Relaxed structures: R-3m CaCN2(01-12) on Ima2 Ca2Al2O5(010)

4 cells of CaCN2(01-12) on 1 of Ca2Al2O5(010), with [01-1-1] along [001]; the film is strained by −2.0% and −3.1% in the plane and +3.8% along its normal. The learned potential PET-MAD placed the film on the substrate, for up to three pairs of terminations. DFT then relaxed up to 6 Å on each side of the interface, with the rest of the substrate held and the rest of the film rigid, and the same atoms of each slab alone.

The interface (28 Al, 28 C, 56 Ca, 56 N and 70 O atoms), relaxed in r2SCAN+rVV10:
238
Lattice="5.2142 0 0 0 14.3772 0 0 0 51.84" pbc="T T F"
O 1.18 7.242 6.62
O 1.181 14.325 6.621
O 0.648 10.782 6.966
O 2.862 2.013 7.365
O 2.862 5.177 7.358
Al 2.284 10.78 7.395
Ca 5.212 1.569 7.493
Ca 5.211 5.621 7.481
Ca 5.213 8.822 7.706
Ca 5.213 12.743 7.706
Al 2.467 0.213 7.785
Al 2.467 6.979 7.784
O 2.881 9.244 7.89
O 2.881 12.314 7.893
Al 2.478 3.597 8.019
O 0.705 3.598 8.367
O 3.99 0.144 8.886
O 3.99 7.039 8.887
O 1.393 0.234 9.193
O 1.393 6.954 9.193
O 3.278 3.597 9.611
Al 5.033 3.596 9.946
O 0.16 9.209 10.055
O 0.159 12.358 10.055
Ca 2.641 8.728 10.204
Ca 2.642 12.837 10.203
Al 0.059 7.196 10.38
Al 0.059 14.366 10.381
Ca 2.648 1.59 10.545
Ca 2.646 5.601 10.546
O 0.1 2.046 10.691
O 0.103 5.143 10.696
Al 5.027 10.783 10.752
O 3.263 10.783 11.097
O 3.935 7.336 11.666
O 3.934 14.229 11.665
O 1.328 7.34 11.782
O 1.328 14.226 11.782
O 0.645 10.783 12.336
Al 2.401 10.783 12.668
O 2.733 2.027 12.773
O 2.733 5.162 12.773
Ca 0.016 1.544 12.941
Ca 0.016 5.645 12.941
Al 2.657 0 13.069
Al 2.657 7.189 13.069
Ca 0.016 8.732 13.197
Ca 0.016 12.834 13.197
O 2.733 9.216 13.364
O 2.733 12.35 13.364
Al 2.401 3.594 13.47
O 0.645 3.594 13.802
O 1.347 0.146 14.404
O 3.955 0.146 14.43
O 1.347 7.043 14.404
O 3.955 7.043 14.43
O 3.252 3.594 15.032
Al 5.008 3.594 15.363
O 0.126 9.216 15.469
O 0.126 12.35 15.469
Ca 2.623 8.732 15.636
Ca 2.623 12.834 15.636
Al 0.05 0 15.764
Al 0.05 7.189 15.764
Ca 2.623 1.544 15.893
Ca 2.623 5.645 15.893
O 0.126 2.027 16.06
O 0.126 5.162 16.06
Al 5.008 10.783 16.166
O 3.252 10.783 16.497
O 1.347 7.335 17.125
O 3.955 7.335 17.099
O 1.347 14.231 17.125
O 3.955 14.231 17.099
O 0.645 10.783 17.727
Al 2.401 10.783 18.059
O 2.733 2.027 18.165
O 2.733 5.162 18.165
Ca 0.016 1.544 18.332
Ca 0.016 5.645 18.332
Al 2.657 0 18.46
Al 2.657 7.189 18.46
Ca 0.016 8.732 18.588
Ca 0.016 12.834 18.588
O 2.733 9.216 18.755
O 2.733 12.35 18.755
Al 2.401 3.594 18.861
O 0.645 3.594 19.193
O 1.329 0.142 19.755
O 1.328 7.047 19.754
O 3.939 0.137 19.858
O 3.938 7.052 19.859
O 3.253 3.595 20.419
Al 5.01 3.595 20.751
O 0.109 9.238 20.862
O 0.111 12.329 20.864
Ca 2.635 8.766 21.018
Ca 2.635 12.803 21.02
Al 0.067 7.2 21.158
Al 0.067 14.368 21.157
Ca 2.634 1.548 21.27
Ca 2.633 5.643 21.27
O 0.131 2.024 21.436
O 0.132 5.165 21.438
Al 5.001 10.783 21.619
O 3.244 10.784 21.977
O 1.412 7.341 22.384
O 1.411 14.23 22.387
O 4.025 7.378 22.609
O 4.024 14.19 22.606
O 0.608 10.783 23.203
O 2.912 2.035 23.529
O 2.909 5.159 23.53
Al 2.384 10.784 23.545
Ca 0.022 1.68 23.716
Ca 0.02 5.505 23.719
Al 2.59 7.22 23.78
Al 2.594 14.35 23.783
Ca 0.006 8.688 24.063
Ca 0.009 12.88 24.06
Al 2.552 3.597 24.245
O 2.614 9.153 24.18
O 2.614 12.417 24.175
O 0.86 3.591 24.604
O 1.286 0.223 24.948
O 1.281 6.965 24.942
N 3.816 0.15 25.714
N 3.811 7.05 25.734
N 3.329 3.602 26.002
N 3.856 10.795 26.214
C 4.669 0.027 26.604
Ca 1.808 1.724 26.584
Ca 1.821 5.493 26.588
C 4.673 7.189 26.613
Ca 2.338 8.89 26.575
C 5 10.797 26.63
Ca 2.335 12.705 26.569
C 4.371 3.609 26.68
N 0.959 10.799 27.018
N 0.16 3.616 27.357
N 0.319 7.341 27.461
N 0.304 14.27 27.466
N 2.489 1.819 28.944
N 2.49 5.406 28.949
N 2.594 8.935 29.013
N 2.592 12.668 29.009
C 3.542 1.815 29.582
Ca 0.939 3.615 29.64
C 3.544 5.416 29.585
C 3.657 8.999 29.623
Ca 1.099 10.803 29.563
C 3.655 12.607 29.621
Ca 0.994 0.009 29.683
Ca 0.996 7.221 29.684
N 4.587 1.812 30.226
N 4.591 5.426 30.227
N 4.72 9.069 30.23
N 4.718 12.543 30.23
N 1.452 3.57 32.019
N 1.452 7.164 32.019
N 1.452 10.758 32.019
N 1.452 14.353 32.019
C 2.51 0.057 32.63
Ca 5.117 1.851 32.629
C 2.51 3.651 32.63
Ca 5.117 5.445 32.629
C 2.51 7.245 32.63
Ca 5.117 9.04 32.629
C 2.51 10.84 32.63
Ca 5.117 12.634 32.629
N 3.568 0.134 33.242
N 3.568 3.728 33.242
N 3.568 7.323 33.242
N 3.568 10.917 33.242
N 0.24 1.773 35.049
N 0.24 5.367 35.049
N 0.24 8.961 35.049
N 0.24 12.556 35.049
Ca 3.905 0.054 35.659
C 1.299 1.854 35.66
Ca 3.905 3.648 35.659
C 1.299 5.448 35.66
Ca 3.905 7.242 35.659
C 1.299 9.043 35.66
Ca 3.905 10.837 35.659
C 1.299 12.637 35.66
N 2.357 1.931 36.272
N 2.357 5.526 36.272
N 2.357 9.12 36.272
N 2.357 12.714 36.272
N 4.243 3.57 38.078
N 4.243 7.164 38.078
N 4.243 10.758 38.078
N 4.243 14.353 38.078
C 0.087 0.057 38.689
Ca 2.693 1.851 38.688
C 0.087 3.651 38.689
Ca 2.693 5.445 38.688
C 0.087 7.245 38.689
Ca 2.693 9.04 38.688
C 0.087 10.84 38.689
Ca 2.693 12.634 38.688
N 1.145 0.134 39.301
N 1.145 3.728 39.301
N 1.145 7.323 39.301
N 1.145 10.917 39.301
N 3.156 1.886 41.088
N 3.156 5.48 41.088
N 3.156 9.075 41.088
N 3.156 12.669 41.088
Ca 1.631 0.092 41.713
C 4.234 1.89 41.668
Ca 1.631 3.686 41.713
C 4.234 5.484 41.668
Ca 1.631 7.28 41.713
C 4.234 9.078 41.668
Ca 1.631 10.875 41.713
C 4.234 12.673 41.668
N 0.094 1.888 42.252
N 0.094 5.483 42.252
N 0.094 9.077 42.252
N 0.094 12.671 42.252
N 2.001 0.09 44.174
N 2.001 3.684 44.174
N 2.001 7.279 44.174
N 2.001 10.873 44.174
Ca 0.445 1.886 44.621
Ca 0.445 5.48 44.621
Ca 0.445 9.074 44.621
Ca 0.445 12.669 44.621
C 3.126 0.091 44.692
C 3.126 3.685 44.692
C 3.126 7.279 44.692
C 3.126 10.874 44.692
N 4.231 0.088 45.195
N 4.231 3.682 45.195
N 4.231 7.276 45.195
N 4.231 10.87 45.195

The strained slab of R-3m CaCN2(01-12) alone (28 C, 28 Ca and 56 N atoms), relaxed in r2SCAN+rVV10:
112
Lattice="5.2142 0 0 0 14.3772 0 0 0 33.6" pbc="T T F"
N 3.564 0.025 7.3
N 3.564 3.619 7.3
N 3.564 7.213 7.3
N 3.564 10.807 7.3
C 4.673 0.025 7.802
Ca 2.14 1.821 7.849
C 4.673 3.619 7.802
Ca 2.14 5.416 7.849
C 4.673 7.213 7.802
Ca 2.14 9.01 7.849
C 4.673 10.807 7.802
Ca 2.14 12.604 7.849
N 0.589 0.024 8.309
N 0.589 3.618 8.309
N 0.588 7.213 8.309
N 0.589 10.807 8.309
N 2.477 1.822 10.214
N 2.477 5.416 10.214
N 2.477 9.01 10.214
N 2.477 12.604 10.214
Ca 0.94 0.026 10.756
C 3.555 1.824 10.797
Ca 0.94 3.62 10.756
C 3.555 5.418 10.797
Ca 0.94 7.215 10.756
C 3.555 9.012 10.797
Ca 0.94 10.809 10.756
C 3.555 12.607 10.797
N 4.635 1.826 11.377
N 4.635 5.42 11.377
N 4.635 9.015 11.377
N 4.635 12.609 11.377
N 1.428 3.582 13.158
N 1.428 7.176 13.158
N 1.428 10.77 13.158
N 1.428 14.364 13.158
C 2.487 0.069 13.769
Ca 5.093 1.863 13.768
C 2.487 3.663 13.769
Ca 5.093 5.457 13.768
C 2.487 7.257 13.769
Ca 5.093 9.051 13.768
C 2.487 10.851 13.769
Ca 5.093 12.646 13.768
N 3.545 0.146 14.381
N 3.545 3.74 14.381
N 3.545 7.334 14.381
N 3.545 10.929 14.381
N 0.217 1.784 16.187
N 0.217 5.379 16.187
N 0.217 8.973 16.187
N 0.217 12.567 16.187
Ca 3.881 0.066 16.797
C 1.275 1.866 16.798
Ca 3.881 3.66 16.797
C 1.275 5.46 16.798
Ca 3.881 7.254 16.797
C 1.275 9.054 16.798
Ca 3.881 10.848 16.797
C 1.275 12.649 16.798
N 2.333 1.943 17.41
N 2.333 5.537 17.41
N 2.333 9.132 17.41
N 2.333 12.726 17.41
N 4.219 3.582 19.217
N 4.219 7.176 19.217
N 4.219 10.77 19.217
N 4.219 14.364 19.217
C 0.064 0.069 19.828
Ca 2.67 1.863 19.827
C 0.064 3.663 19.828
Ca 2.67 5.457 19.827
C 0.064 7.257 19.828
Ca 2.67 9.051 19.827
C 0.064 10.851 19.828
Ca 2.67 12.646 19.827
N 1.121 0.146 20.44
N 1.121 3.74 20.44
N 1.121 7.334 20.44
N 1.121 10.929 20.44
N 3.132 1.898 22.226
N 3.132 5.492 22.226
N 3.132 9.086 22.226
N 3.132 12.681 22.226
C 4.21 1.902 22.806
C 4.21 5.496 22.806
C 4.21 9.09 22.806
C 4.21 12.684 22.806
Ca 1.607 0.103 22.851
Ca 1.607 3.698 22.851
Ca 1.607 7.292 22.851
Ca 1.607 10.886 22.851
N 0.07 1.9 23.391
N 0.07 5.494 23.391
N 0.07 9.089 23.391
N 0.07 12.683 23.391
N 1.977 0.102 25.312
N 1.977 3.696 25.312
N 1.977 7.29 25.312
N 1.977 10.885 25.312
C 3.102 0.102 25.83
Ca 0.421 1.897 25.759
C 3.102 3.697 25.83
Ca 0.421 5.492 25.759
C 3.102 7.291 25.83
Ca 0.421 9.086 25.759
C 3.102 10.885 25.83
Ca 0.421 12.68 25.759
N 4.208 0.099 26.334
N 4.208 3.694 26.334
N 4.208 7.288 26.334
N 4.208 10.882 26.334
